Relaxed point defects in PtMgCdO4 (Cc)

Each is one defect in a periodic cell, named by the atoms that it adds and removes. Nearby atoms may have rearranged, and its site needn't be the most stable one. Unless it was free, the lattice is the bulk crystal's, which may come from another functional.

Cd in place of one O atom (Cd13Mg12O47Pt12, charge -4), loosely relaxed in r2SCAN:
84
Lattice="0 8.8409 0 8.8485 0 -0.017 -4.2506 0 -13.1058" pbc="T T T"
O 2.963 2.461 -12.896
O -3.391 4.238 -12.898
O -1.634 7.016 -12.851
O 1.056 8.629 -12.934
Cd 1.017 3.171 -12.084
Cd 4.776 7.812 -12.004
Cd -1.404 3.791 -11.768
O 3.249 4.241 -11.123
O 0.922 6.692 -11.117
O -0.838 8.762 -11.09
O -3.493 2.4 -11.031
Mg -1.087 6.757 -11.014
Mg 3.404 1.981 -10.934
Mg 1.294 8.684 -10.875
O 3.348 8.815 -10.781
Mg 5.117 4.415 -10.747
O -3.147 6.28 -10.721
O 1.407 1.819 -10.566
Cd -2.096 1.175 -9.945
Cd 2.238 5.652 -9.809
O -1.08 6.317 -9.084
O 5.834 4.506 -8.858
O 3.293 1.997 -8.786
Pt 5.78 6.554 -8.771
Mg 3.501 8.759 -8.79
O 1.431 0.08 -8.737
Mg -0.982 4.367 -8.684
O 5.651 8.614 -8.671
Pt 1.272 2.102 -8.646
O -0.786 2.292 -8.55
O 1.079 4.177 -8.566
O 3.746 6.684 -8.55
Cd -0.067 7.712 -7.76
Cd 4.409 3.423 -7.605
O 6.251 6.96 -6.856
O -0.898 4.247 -6.656
O 3.778 8.645 -6.726
Pt 5.775 0.027 -6.615
O 1.063 2.364 -6.601
O 5.803 2.096 -6.498
Pt -0.997 2.246 -6.51
Pt 1.11 4.455 -6.5
Pt 3.465 6.646 -6.528
O -1.084 0.261 -6.411
O 3.108 4.652 -6.405
O 0.77 6.372 -6.365
Cd 2.449 0.941 -5.395
Cd 6.751 5.539 -5.311
O 5.78 0.257 -4.62
O -1.197 2.177 -4.515
O 1.272 4.663 -4.522
O 3.177 6.593 -4.521
Mg 5.57 2.338 -4.43
Mg 1.116 6.776 -4.437
Mg -0.988 0.11 -4.314
O 3.466 2.458 -4.276
O 5.376 4.344 -4.339
Mg 3.362 4.529 -4.346
O 1.005 8.816 -4.275
O -0.983 6.945 -4.185
Cd 4.583 7.759 -3.409
Cd 0.184 3.304 -3.304
O 5.49 2.406 -2.451
Mg 5.604 4.483 -2.357
O 1.054 6.834 -2.439
Mg 1.218 0.032 -2.281
O 3.542 4.284 -2.304
O 8.01 8.72 -2.28
Pt 3.495 2.254 -2.232
Pt 7.913 6.696 -2.224
O 3.319 0.199 -2.078
O 7.749 4.631 -2.109
O 5.869 6.608 -2.06
O 1.457 2.139 -1.991
Cd 6.525 0.972 -1.206
Cd 2.155 5.51 -1.181
O 3.868 1.986 -0.275
O 5.754 4.719 -0.342
O 8.265 6.35 -0.284
O 1.313 0.297 -0.199
Pt 7.714 4.442 -0.068
Pt 5.502 6.657 -0.051
Pt 3.312 0.046 -0.012
Pt 1.052 2.24 -0.002

Cd in place of one O atom (Cd13Mg12O47Pt12, charge +1, atomic moments summing to 0.8 μB), loosely relaxed in r2SCAN:
84
Lattice="0 8.8409 0 8.8485 0 -0.017 -4.2506 0 -13.1058" pbc="T T T"
Pt -3.147 2.168 -13.103
O 3.685 2.356 -13.05
O -3.33 4.186 -12.968
O 1.076 8.595 -13.026
Cd 0.2 3.379 -11.892
Cd 4.61 7.796 -11.879
Mg -1.016 6.488 -11.163
O -0.838 8.564 -11.167
O -3.348 2.285 -11.103
O 3.59 4.179 -11.122
O 1.041 6.684 -11.117
O 3.22 0.099 -10.855
Mg 3.424 2.109 -10.913
Mg -3.171 4.363 -10.882
Mg 1.235 8.747 -10.931
O 1.331 1.962 -10.763
O -1.133 4.554 -10.802
O -2.992 6.426 -10.815
Cd -2.073 1.006 -9.974
Cd 2.348 5.449 -9.919
O 3.184 1.998 -8.857
Mg -1.048 4.251 -8.857
O 5.835 4.586 -8.857
Mg 3.392 8.775 -8.887
O 1.215 0.083 -8.771
Pt 1.173 2.148 -8.77
Pt 5.771 6.617 -8.805
O 5.481 8.657 -8.657
O -0.877 2.256 -8.611
O 1.043 4.187 -8.629
O 3.484 6.717 -8.595
Cd -0.511 7.283 -8.364
Cd 4.42 3.384 -7.791
O 0.973 2.341 -6.698
O -0.857 4.244 -6.75
O 5.429 6.82 -6.747
O 3.527 8.653 -6.743
Pt 5.565 0.021 -6.628
Pt -1.088 2.212 -6.575
Pt 1.164 4.406 -6.588
Pt 3.358 6.61 -6.598
Cd 1.034 8.782 -6.597
O -1.269 0.164 -6.49
O 5.733 2.043 -6.518
O 1.299 6.433 -6.542
O 3.176 4.601 -6.446
Cd 6.728 5.482 -5.429
Cd 2.989 0.591 -4.721
O 5.58 0.225 -4.607
O -1.238 2.087 -4.56
O 1.305 4.61 -4.585
O 3.18 6.609 -4.552
Mg 5.599 2.359 -4.375
Mg 3.401 4.511 -4.351
Mg 1.112 6.617 -4.357
O 0.98 8.708 -4.42
Mg -1.14 0.037 -4.339
O 5.415 4.356 -4.276
O -0.943 6.823 -4.189
O 3.533 2.49 -4.143
Cd 0.09 3.319 -3.398
Cd 4.624 7.609 -3.298
Mg 1.093 0.003 -2.268
O 5.399 2.368 -2.292
O 3.531 4.266 -2.26
Mg 5.59 4.393 -2.281
O 0.968 6.817 -2.33
O 7.911 8.663 -2.336
Pt 3.388 2.263 -2.171
Pt 7.814 6.635 -2.212
O 3.238 0.191 -2.125
O 7.703 4.59 -2.06
O 1.333 2.091 -2.043
O 5.803 6.442 -2.019
Cd 6.608 1.035 -1.151
Cd 2.11 5.423 -1.208
O 1.291 0.146 -0.171
O 5.743 4.556 -0.154
O 3.155 1.991 -0.117
O 7.601 6.415 -0.126
O 3.519 6.766 -0.061
Pt 3.315 8.787 -0.064
Pt 7.758 4.37 -0.014
Pt 5.548 6.574 -0.01

Cd in place of one O atom (Cd13Mg12O47Pt12, charge +3, atomic moments summing to 0.6 μB), loosely relaxed in r2SCAN:
84
Lattice="0 8.8409 0 8.8485 0 -0.017 -4.2506 0 -13.1058" pbc="T T T"
Pt -0.962 0.036 -13.1
Pt 1.275 6.697 -13.105
O 3.639 2.443 -13.047
O -0.749 6.864 -13.002
O 1.067 8.749 -12.979
Cd 1.291 2.511 -12.943
O -3.339 4.259 -12.94
Cd 4.593 7.851 -11.903
O -3.211 2.436 -11.074
Cd -0.72 3.311 -11.115
O 3.494 4.239 -11.125
O 1.049 6.775 -11.097
O -0.818 8.79 -11.097
Mg 3.498 2.182 -10.863
Mg -3.434 4.484 -10.861
Mg -0.963 6.824 -10.882
Mg 1.287 8.832 -10.86
O 3.288 0.207 -10.81
O 1.247 2.12 -10.791
O -2.965 6.44 -10.775
Cd 2.3 5.517 -9.891
Cd -2.139 1.006 -9.793
O 5.854 4.595 -8.912
O -1.147 6.473 -8.891
Mg 3.391 0.028 -8.803
O 1.352 0.227 -8.837
O 3.218 2.101 -8.843
Pt 5.671 6.614 -8.782
Pt 1.204 2.239 -8.746
O -0.848 2.405 -8.613
O 1.026 4.277 -8.598
O 3.628 6.75 -8.624
O 5.476 8.635 -8.576
Mg -1.034 4.524 -8.486
Cd 4.505 3.381 -7.715
Cd 0.097 7.793 -7.681
O 1.031 2.4 -6.708
O 5.462 6.809 -6.721
O 3.609 8.663 -6.69
Pt 3.412 6.637 -6.582
Pt 5.623 0.018 -6.55
O -1.21 0.211 -6.465
O 5.808 2.036 -6.484
Pt -1.024 2.227 -6.531
O -0.82 4.255 -6.542
Pt 1.211 4.447 -6.54
O 3.221 4.619 -6.473
O 1.398 6.449 -6.483
Cd 2.343 1.069 -5.352
Cd 6.699 5.511 -5.272
O 1.358 4.597 -4.561
O 3.242 6.483 -4.591
O 5.782 0.213 -4.531
O -1.176 2.091 -4.539
Mg -0.919 0.028 -4.405
Mg 5.608 2.305 -4.392
Mg 3.408 4.442 -4.352
Mg 1.204 6.679 -4.353
O 5.41 4.269 -4.253
O 1.065 8.686 -4.299
O -0.853 6.805 -4.206
O 3.55 2.375 -4.149
Cd 4.398 7.798 -3.465
Cd 0.06 3.403 -3.361
O 8.046 8.65 -2.371
Mg 1.183 0.006 -2.3
O 3.486 4.281 -2.285
Mg 5.534 4.556 -2.306
O 0.986 6.78 -2.299
Pt 3.313 2.281 -2.175
Pt 7.833 6.669 -2.24
O 5.337 2.438 -2.089
O 7.646 4.647 -2.054
O 3.253 0.226 -2.026
O 1.284 2.116 -2.033
O 5.756 6.663 -2.049
Cd 6.275 0.548 -1.772
Cd 2.192 5.496 -1.133
O 5.724 4.697 -0.18
O 7.582 6.517 -0.156
O 1.282 0.214 -0.142
O 3.129 2.088 -0.084
Pt 1.068 2.236 -0.002
Pt 7.747 4.474 -0.03

Cd in place of one O atom (Cd13Mg12O47Pt12, charge -1, atomic moments summing to 0.9 μB), loosely relaxed in r2SCAN:
84
Lattice="0 8.8409 0 8.8485 0 -0.017 -4.2506 0 -13.1058" pbc="T T T"
O -3.514 4.028 -13.082
O 3.265 2.386 -13.043
O 1.197 8.767 -12.978
Cd 1.045 2.725 -12.6
O -2.637 6.045 -11.741
Cd 4.813 7.654 -11.701
Cd -1.077 3.778 -11.433
O 3.365 4.21 -11.177
O -3.371 2.352 -11.087
O 1.11 6.769 -11.132
O -0.775 8.746 -11.134
Mg 5.273 4.478 -10.993
Mg -0.936 6.763 -11.031
Mg 3.476 2.069 -10.888
Mg 1.36 8.771 -10.859
O 3.407 0.044 -10.78
O 1.45 1.93 -10.678
Cd -2.115 1.047 -9.88
Cd 2.324 5.557 -9.846
O 5.806 4.587 -9.077
O -1.152 6.44 -9.065
Pt 5.656 6.625 -8.858
O 1.395 0.165 -8.783
O 3.257 2.066 -8.805
Mg 3.459 8.837 -8.762
Pt 1.237 2.184 -8.729
Mg -1.047 4.466 -8.676
O -0.826 2.341 -8.587
O 1.056 4.238 -8.62
O 3.635 6.754 -8.521
O 5.538 8.647 -8.513
Cd 4.501 3.473 -7.753
Cd -0.048 7.779 -7.773
O 1.022 2.427 -6.67
O -0.845 4.285 -6.674
Pt 1.187 4.477 -6.58
O 1.334 6.482 -6.559
O 3.59 8.719 -6.639
Pt 5.605 0.072 -6.48
O 5.811 2.125 -6.527
Pt -1.027 2.257 -6.538
Pt 3.389 6.698 -6.488
O -1.217 0.238 -6.416
O 3.198 4.667 -6.435
O 5.347 6.963 -6.156
Cd 2.298 1.089 -5.326
Cd 6.734 5.474 -5.309
O 1.277 4.657 -4.597
O 5.763 0.346 -4.486
O -1.193 2.183 -4.527
O 3.148 6.561 -4.499
Mg 5.566 2.375 -4.36
Mg 1.143 6.715 -4.372
Mg -0.979 0.087 -4.347
O 5.339 4.352 -4.274
Mg 3.333 4.513 -4.315
O 1.006 8.714 -4.286
O 3.479 2.463 -4.22
O -0.899 6.849 -4.222
Cd 4.525 7.791 -3.461
Cd 0.144 3.381 -3.312
O 5.339 2.488 -2.25
O 3.377 4.308 -2.257
Mg 5.46 4.547 -2.315
O 1.001 6.72 -2.327
O 8.042 8.643 -2.339
Mg 1.215 8.773 -2.277
Pt 3.329 2.277 -2.219
Pt 7.842 6.654 -2.248
O 3.303 0.214 -2.085
O 1.3 2.01 -2.058
O 7.613 4.62 -2.12
O 5.794 6.634 -2.073
Cd 6.605 0.959 -1.447
Cd 2.103 5.522 -0.898
O 5.654 4.748 -0.263
O 3.299 2.051 -0.193
O 7.675 6.461 -0.181
O 1.393 0.063 -0.142
Pt 7.642 4.405 -0.096
Pt 3.399 0.032 -0.048
Pt 0.989 2.062 -0.027
Pt 5.621 6.731 -0.043
O 3.659 6.891 -0.019

Cd in place of one Pt atom (Cd13Mg12O48Pt11, charge -2), loosely relaxed in r2SCAN:
84
Lattice="0 8.8409 0 8.8485 0 -0.017 -4.2506 0 -13.1058" pbc="T T T"
Pt 3.468 4.425 -13.11
O -0.719 6.746 -13.058
Cd -3.165 2.147 -13.024
O 3.429 2.441 -12.96
O 1.157 8.627 -13.007
O -3.393 4.412 -12.917
Cd 0.184 3.343 -11.954
Cd 4.661 7.82 -11.946
O -0.776 8.617 -11.164
O 3.585 4.258 -11.112
O 1.109 6.735 -11.117
Mg 3.461 2.163 -10.909
Mg -3.153 4.383 -10.891
Mg -0.952 6.55 -10.94
Mg 1.304 8.799 -10.931
O 3.302 0.119 -10.838
O -3.387 2.384 -10.805
O -1.113 4.552 -10.84
O 1.373 2.023 -10.72
O -3.021 6.469 -10.706
Cd -2.024 1.045 -9.981
Cd 2.372 5.502 -9.921
Mg 3.447 0.013 -8.861
Mg -0.993 4.414 -8.865
O 1.382 0.166 -8.846
O 3.222 2.043 -8.827
O 5.827 4.635 -8.828
O -1.15 6.483 -8.842
Pt 5.686 6.633 -8.753
Pt 1.225 2.179 -8.749
O -0.817 2.32 -8.595
O 1.098 4.229 -8.621
O 3.633 6.76 -8.601
O 5.54 8.673 -8.615
Cd 4.497 3.368 -7.794
Cd 0.055 7.814 -7.706
O 1.031 2.406 -6.674
O -0.811 4.264 -6.726
O 5.466 6.84 -6.674
O 3.608 8.681 -6.717
Pt 5.628 0.045 -6.58
Pt -1.014 2.246 -6.556
Pt 1.209 4.448 -6.586
Pt 3.42 6.657 -6.568
O 5.814 2.061 -6.509
O 3.227 4.631 -6.468
O 1.399 6.462 -6.519
O -1.208 0.227 -6.431
Cd 6.76 5.439 -5.363
Cd 2.32 1.042 -5.322
O 5.758 0.231 -4.588
O -1.182 2.151 -4.55
O 1.317 4.637 -4.597
O 3.236 6.538 -4.566
Mg 5.603 2.303 -4.376
Mg 3.404 4.464 -4.359
Mg 1.163 6.689 -4.382
Mg -1.009 0.066 -4.337
O 3.533 2.412 -4.274
O 5.405 4.311 -4.302
O 0.98 8.672 -4.337
O -0.921 6.82 -4.229
Cd 4.565 7.762 -3.4
Cd 0.144 3.358 -3.312
O 5.425 2.367 -2.365
O 0.957 6.746 -2.374
Pt 3.402 2.194 -2.255
O 3.495 4.224 -2.32
Mg 5.551 4.398 -2.286
O 7.934 8.665 -2.327
Mg 1.16 8.816 -2.294
O 1.385 2.025 -2.191
Pt 7.797 6.648 -2.241
O 3.288 0.142 -2.119
O 7.649 4.604 -2.067
O 5.749 6.503 -2.059
Cd 6.632 1.085 -1.165
Cd 2.151 5.44 -1.155
O 3.385 1.95 -0.232
O 5.686 4.593 -0.184
O 7.598 6.488 -0.18
O 1.389 8.762 -0.242
Pt 3.381 8.772 -0.074
Pt 5.548 6.611 -0.023

Cd in place of one Pt atom (Cd13Mg12O48Pt11, charge -1, atomic moments summing to 0.9 μB), loosely relaxed in r2SCAN:
84
Lattice="0 8.8409 0 8.8485 0 -0.017 -4.2506 0 -13.1058" pbc="T T T"
Pt 3.47 4.417 -13.119
O -0.718 6.753 -13.056
Cd -3.154 2.153 -13.042
O 3.434 2.447 -12.986
O 1.15 8.623 -13.004
O -3.406 4.389 -12.938
Cd 0.191 3.354 -11.939
Cd 4.654 7.823 -11.935
O -0.781 8.619 -11.164
O 3.586 4.25 -11.121
O 1.11 6.73 -11.118
Mg 3.444 2.163 -10.914
O -3.38 2.366 -10.879
Mg -3.157 4.39 -10.889
Mg -0.951 6.55 -10.932
Mg 1.3 8.796 -10.921
O 3.3 0.13 -10.845
O -1.128 4.548 -10.845
O 1.37 2.021 -10.722
O -3.024 6.467 -10.718
Cd -2.017 1.043 -9.965
Cd 2.373 5.497 -9.916
Mg 3.445 0.014 -8.861
Mg -0.995 4.418 -8.86
O 1.383 0.171 -8.845
O 3.229 2.05 -8.833
O 5.818 4.625 -8.836
O -1.156 6.482 -8.846
Pt 5.681 6.629 -8.761
Pt 1.227 2.184 -8.749
O -0.816 2.321 -8.592
O 1.097 4.233 -8.617
O 3.63 6.76 -8.604
O 5.54 8.671 -8.621
Cd 4.489 3.376 -7.769
Cd 0.055 7.809 -7.713
O 1.034 2.408 -6.675
O -0.813 4.262 -6.721
O 5.467 6.836 -6.684
O 3.614 8.68 -6.723
Pt 5.633 0.042 -6.585
Pt -1.01 2.244 -6.554
Pt 1.206 4.45 -6.581
Pt 3.419 6.657 -6.569
O 5.817 2.058 -6.511
O 3.223 4.634 -6.461
O 1.398 6.466 -6.512
O -1.203 0.224 -6.43
Cd 2.323 1.028 -5.351
Cd 6.754 5.443 -5.365
O 5.758 0.231 -4.591
O 1.321 4.637 -4.589
O 3.236 6.54 -4.565
O -1.18 2.145 -4.545
Mg 5.601 2.297 -4.386
Mg 3.404 4.469 -4.361
Mg 1.169 6.693 -4.377
Mg -1.009 0.064 -4.336
O 3.515 2.405 -4.259
O 5.406 4.301 -4.297
O 0.986 8.69 -4.308
O -0.917 6.818 -4.219
Cd 4.566 7.761 -3.406
Cd 0.13 3.369 -3.333
O 5.398 2.362 -2.352
O 0.958 6.748 -2.352
Pt 3.401 2.199 -2.255
O 3.496 4.222 -2.312
Mg 5.552 4.406 -2.292
O 7.941 8.662 -2.315
Mg 1.163 8.803 -2.286
O 1.401 2.039 -2.171
Pt 7.799 6.645 -2.235
O 3.288 0.147 -2.114
O 7.651 4.6 -2.071
O 5.753 6.507 -2.06
Cd 6.62 1.067 -1.172
Cd 2.168 5.446 -1.154
O 3.395 1.955 -0.229
O 5.702 4.592 -0.182
O 7.6 6.478 -0.173
O 1.396 8.797 -0.227
Pt 3.387 8.778 -0.068
Pt 5.55 6.609 -0.022

Pt in place of one O atom (Cd12Mg12O47Pt13, charge +2), loosely relaxed in r2SCAN:
84
Lattice="0 8.8409 0 8.8485 0 -0.017 -4.2506 0 -13.1058" pbc="T T T"
O -2.926 0.189 -13.101
Pt -3.154 2.219 -13.103
O 3.679 2.392 -13.068
Pt 1.296 6.624 -13.106
Pt -0.898 8.827 -13.068
O -3.349 4.228 -13.011
O -0.718 6.819 -13.008
O 1.118 8.65 -13.005
Cd 0.217 3.405 -11.902
Cd 4.588 7.761 -11.834
O -3.378 2.408 -11.134
O 3.606 4.261 -11.134
O 1.132 6.753 -11.098
O -0.758 8.657 -11.046
Mg 3.453 2.204 -10.911
Mg -3.162 4.419 -10.895
Mg -0.927 6.509 -10.929
Mg 1.366 8.834 -10.938
O 3.335 0.202 -10.829
O -1.151 4.528 -10.833
O 1.412 2.069 -10.746
O -2.997 6.452 -10.737
Cd -2.132 1.181 -10.068
Cd 2.39 5.49 -9.889
O 1.449 0.235 -8.854
Mg 3.487 0.048 -8.842
O 3.284 2.115 -8.835
Pt 1.278 2.234 -8.763
Mg -1.008 4.38 -8.831
O 5.792 4.584 -8.847
O -1.15 6.417 -8.84
Pt 5.688 6.588 -8.767
O -0.796 2.268 -8.602
O 1.076 4.274 -8.569
O 3.65 6.787 -8.591
O 5.628 8.658 -8.64
Cd -0.504 8.395 -8.516
Cd 4.498 3.405 -7.644
O 1.072 2.397 -6.712
O -0.845 4.193 -6.678
O 5.519 6.798 -6.703
O 3.668 8.697 -6.732
Pt 5.666 0.009 -6.591
Pt 3.414 6.692 -6.556
Pt 0.927 7.004 -6.616
O -1.182 0.15 -6.49
O 5.855 2.015 -6.481
Pt -0.98 2.184 -6.549
Pt 1.158 4.492 -6.514
O 3.171 4.68 -6.43
Cd 2.38 1.047 -5.394
Cd 6.746 5.43 -5.335
O 0.999 8.235 -5.083
O 5.772 0.144 -4.592
O -1.084 1.982 -4.546
O 1.343 4.514 -4.533
O 3.238 6.505 -4.522
Mg 3.456 4.414 -4.359
Mg -1.034 8.745 -4.422
Mg 5.647 2.211 -4.345
O 5.44 4.208 -4.291
O 3.52 2.316 -4.186
Mg 1.249 6.452 -4.067
O -0.835 6.709 -4.133
Cd 0.044 3.319 -3.299
Cd 4.525 7.775 -3.347
O 8.033 8.664 -2.392
O 5.384 2.325 -2.29
O 3.505 4.206 -2.307
Mg 5.558 4.387 -2.286
Pt 3.37 2.195 -2.195
Pt 7.813 6.641 -2.182
O 1.003 6.812 -2.174
O 7.649 4.613 -2.053
O 3.206 0.148 -2.018
O 1.322 2.025 -2.046
O 5.776 6.509 -2.048
Mg 1.134 8.8 -1.964
Cd 6.667 1.013 -1.209
Cd 2.273 5.424 -1.083
O 5.728 4.607 -0.16
O 3.16 2.031 -0.125
O 7.583 6.451 -0.124
Pt 7.741 4.404 -0.02

Pt in place of one O atom (Cd12Mg12O47Pt13, charge -2), loosely relaxed in r2SCAN:
84
Lattice="0 8.8409 0 8.8485 0 -0.017 -4.2506 0 -13.1058" pbc="T T T"
O -0.712 6.835 -13.06
O -3.559 4.146 -12.963
O 1.174 8.734 -13
O 2.913 2.509 -12.885
Cd 0.82 2.901 -12.365
Cd 4.687 7.899 -11.948
Pt -1.059 4.175 -11.3
O -0.806 8.727 -11.164
O -3.58 2.28 -11.099
O 3.388 4.268 -11.109
O 1.078 6.824 -11.139
Mg 3.346 2.096 -10.908
Mg -3.504 4.356 -10.874
Mg -0.97 6.725 -10.938
Mg 1.292 8.798 -10.87
O 3.279 0.072 -10.811
O -3.035 6.416 -10.768
O 1.357 1.935 -10.554
Cd -1.934 1.391 -10.131
Cd 2.174 5.506 -9.898
O 5.781 4.593 -8.867
O -1.158 6.458 -8.877
Mg 3.483 8.836 -8.853
O 3.258 2.033 -8.786
Pt 5.67 6.624 -8.801
O 1.418 0.137 -8.749
Mg -1.01 4.414 -8.731
O 5.6 8.68 -8.667
Pt 1.246 2.149 -8.629
O 3.618 6.733 -8.626
O -0.795 2.315 -8.491
O 1.083 4.207 -8.519
Cd 4.48 3.371 -7.688
Cd 0.037 7.779 -7.696
O 5.486 6.829 -6.727
O 3.651 8.67 -6.747
Pt 5.666 0.032 -6.61
O 1.037 2.423 -6.554
O -0.824 4.267 -6.635
Pt 3.43 6.655 -6.582
O 5.834 2.045 -6.494
Pt -0.996 2.24 -6.475
Pt 1.201 4.459 -6.503
O 1.405 6.476 -6.478
O -1.171 0.218 -6.404
O 3.213 4.641 -6.432
Cd 2.367 0.99 -5.343
Cd 6.755 5.513 -5.32
O 5.79 0.214 -4.61
O 3.265 6.546 -4.579
O -1.167 2.131 -4.467
O 1.329 4.648 -4.516
Mg 5.605 2.303 -4.396
Mg 3.399 4.469 -4.354
Mg -0.957 0.053 -4.328
O 3.53 2.427 -4.334
O 5.403 4.32 -4.338
Mg 1.221 6.684 -4.296
O 1.043 8.676 -4.266
O -0.842 6.817 -4.21
Cd 4.562 7.789 -3.417
Cd 0.156 3.361 -3.253
O 5.436 2.389 -2.405
Pt 3.422 2.214 -2.293
O 3.486 4.242 -2.339
Mg 5.534 4.451 -2.339
O 8.028 8.64 -2.33
Mg 1.21 8.804 -2.253
Pt 7.852 6.642 -2.222
O 1.033 6.695 -2.232
O 3.3 0.16 -2.131
O 7.62 4.611 -2.073
O 5.794 6.588 -2.088
O 1.392 2.057 -2.043
Cd 6.714 1.05 -1.29
Cd 2.228 5.292 -0.916
O 3.506 1.972 -0.333
O 5.613 4.756 -0.287
O 1.394 0.151 -0.193
O 7.637 6.518 -0.181
Pt 3.401 0.016 -0.086
Pt 0.993 2.151 -0.013
Pt 7.584 4.434 -0.025
Pt 5.551 6.717 -0.046

Pt in place of one O atom (Cd12Mg12O47Pt13, charge -4), loosely relaxed in r2SCAN:
84
Lattice="0 8.8409 0 8.8485 0 -0.017 -4.2506 0 -13.1058" pbc="T T T"
O -0.727 6.83 -13.098
O -3.599 4.135 -12.957
O 1.191 8.722 -12.987
O 2.874 2.498 -12.887
Cd 0.799 2.951 -12.29
Cd 4.685 7.924 -11.967
Pt -1.193 4.134 -11.382
O -0.809 8.711 -11.2
O 5.242 2.268 -11.127
O 3.307 4.245 -11.09
O 1.083 6.779 -11.134
Mg -0.985 6.688 -11.034
Mg 3.324 2.076 -10.897
Mg 5.26 4.361 -10.877
O -3.101 6.375 -10.868
O 3.281 0.055 -10.787
Mg 1.289 8.762 -10.84
O 1.349 1.895 -10.555
Cd -1.932 1.387 -10.146
Cd 2.254 5.587 -9.783
O -1.066 6.427 -9.079
O 5.795 4.606 -8.897
Pt 5.786 6.651 -8.865
O 3.282 2.054 -8.779
Mg -1 4.418 -8.77
Mg 3.534 8.833 -8.815
O 1.445 0.134 -8.731
O 5.71 8.722 -8.743
Pt 1.262 2.149 -8.629
O 3.748 6.756 -8.61
O -0.78 2.31 -8.512
O 1.061 4.217 -8.523
Cd 0.011 7.726 -7.74
Cd 4.444 3.472 -7.64
O 6.202 6.974 -6.923
O 3.794 8.662 -6.765
Pt 5.794 0.052 -6.672
O -0.919 4.246 -6.669
O 1.068 2.37 -6.579
Pt 3.442 6.661 -6.586
O 5.818 2.109 -6.507
Pt -0.992 2.252 -6.493
Pt 1.086 4.462 -6.48
O -1.06 0.257 -6.411
O 3.086 4.667 -6.436
O 0.709 6.366 -6.285
Cd 2.409 0.899 -5.422
Cd 6.734 5.564 -5.37
O 5.828 0.216 -4.654
O 3.16 6.544 -4.568
O -1.182 2.14 -4.481
Mg 5.589 2.327 -4.451
O 1.27 4.609 -4.488
O 3.503 2.417 -4.366
O 5.382 4.353 -4.354
Mg 3.353 4.488 -4.398
Mg -0.947 0.056 -4.34
Mg 1.138 6.678 -4.343
O 1.043 8.702 -4.245
O -0.916 6.837 -4.114
Cd 4.551 7.756 -3.541
Cd 0.115 3.341 -3.236
O 5.438 2.406 -2.458
O 3.467 4.241 -2.367
Mg 5.511 4.476 -2.372
Pt 3.428 2.212 -2.325
O 8.029 8.665 -2.298
Mg 1.227 8.799 -2.27
O 3.337 0.156 -2.168
O 1.008 6.7 -2.211
Pt 7.828 6.669 -2.176
O 7.595 4.627 -2.052
O 5.768 6.624 -2.083
O 1.4 2.054 -2.045
Cd 6.663 1.063 -1.311
Cd 2.198 5.273 -0.938
O 3.579 1.965 -0.367
O 5.577 4.752 -0.312
O 1.416 0.155 -0.217
Pt 3.425 0.019 -0.118
O 7.607 6.507 -0.122
Pt 1.001 2.148 -0.022
Pt 7.548 4.428 -0.013
Pt 5.537 6.707 -0.044

Pt in place of one O atom (Cd12Mg12O47Pt13, charge +1, atomic moments summing to 0.9 μB), loosely relaxed in r2SCAN:
84
Lattice="0 8.8409 0 8.8485 0 -0.017 -4.2506 0 -13.1058" pbc="T T T"
O 3.683 2.382 -13.063
Pt 1.294 6.614 -13.106
Pt -0.903 8.824 -13.097
O -3.351 4.211 -12.997
O -0.721 6.812 -13.028
O 1.113 8.638 -13.015
Cd 0.208 3.398 -11.904
Cd 4.6 7.782 -11.863
O -3.354 2.363 -11.129
O 3.604 4.243 -11.126
O 1.12 6.741 -11.102
O -0.769 8.643 -11.085
Mg 3.46 2.186 -10.909
Mg -3.168 4.394 -10.892
Mg -0.95 6.515 -10.944
Mg 1.351 8.83 -10.948
O 3.328 0.186 -10.838
O 1.416 2.067 -10.775
O -1.161 4.529 -10.849
O -3.03 6.437 -10.762
Cd -2.094 1.136 -10.022
Cd 2.391 5.495 -9.876
O 1.445 0.237 -8.898
O 5.78 4.583 -8.856
O -1.194 6.417 -8.891
Mg 3.47 0.039 -8.836
O 3.279 2.106 -8.844
Pt 1.268 2.227 -8.78
Mg -1.009 4.392 -8.836
Pt 5.665 6.593 -8.784
O -0.796 2.278 -8.608
O 1.072 4.263 -8.597
O 3.633 6.79 -8.577
O 5.601 8.656 -8.641
Cd -0.399 8.271 -8.399
Cd 4.482 3.404 -7.646
O 1.056 2.318 -6.726
O -0.841 4.2 -6.709
O 5.56 6.806 -6.721
O 3.669 8.708 -6.72
Pt 5.667 0.014 -6.593
Pt -0.981 2.192 -6.557
Pt 1.162 4.496 -6.564
O -1.18 0.163 -6.477
O 5.839 2.028 -6.486
Pt 3.437 6.697 -6.54
O 3.171 4.695 -6.444
Pt 0.974 7.028 -6.418
Cd 2.36 1.063 -5.395
Cd 6.772 5.435 -5.363
O 0.988 8.371 -4.821
O 5.785 0.162 -4.593
O -1.111 2.015 -4.549
O 1.357 4.537 -4.548
O 3.265 6.5 -4.504
Mg 5.644 2.231 -4.362
Mg 3.455 4.42 -4.38
Mg -1.014 8.775 -4.399
O 5.451 4.232 -4.299
O 3.538 2.333 -4.196
O -0.846 6.718 -4.116
Mg 1.267 6.46 -4.017
Cd 4.543 7.786 -3.363
Cd 0.059 3.34 -3.342
O 8.005 8.661 -2.357
O 5.385 2.336 -2.298
O 3.51 4.213 -2.312
Mg 5.562 4.396 -2.3
Pt 3.372 2.201 -2.208
Pt 7.802 6.638 -2.165
O 1.32 2.042 -2.057
O 0.99 6.805 -2.128
Mg 1.135 8.81 -2.058
O 3.211 0.155 -2.047
O 7.654 4.604 -2.047
O 5.767 6.507 -2.046
Cd 6.653 1.026 -1.202
Cd 2.267 5.404 -1.074
O 5.726 4.597 -0.163
O 1.323 0.179 -0.055
O 3.159 2.024 -0.137
O 7.579 6.44 -0.105
Pt 1.103 2.203 -0.005
Pt 7.741 4.395 -0.014
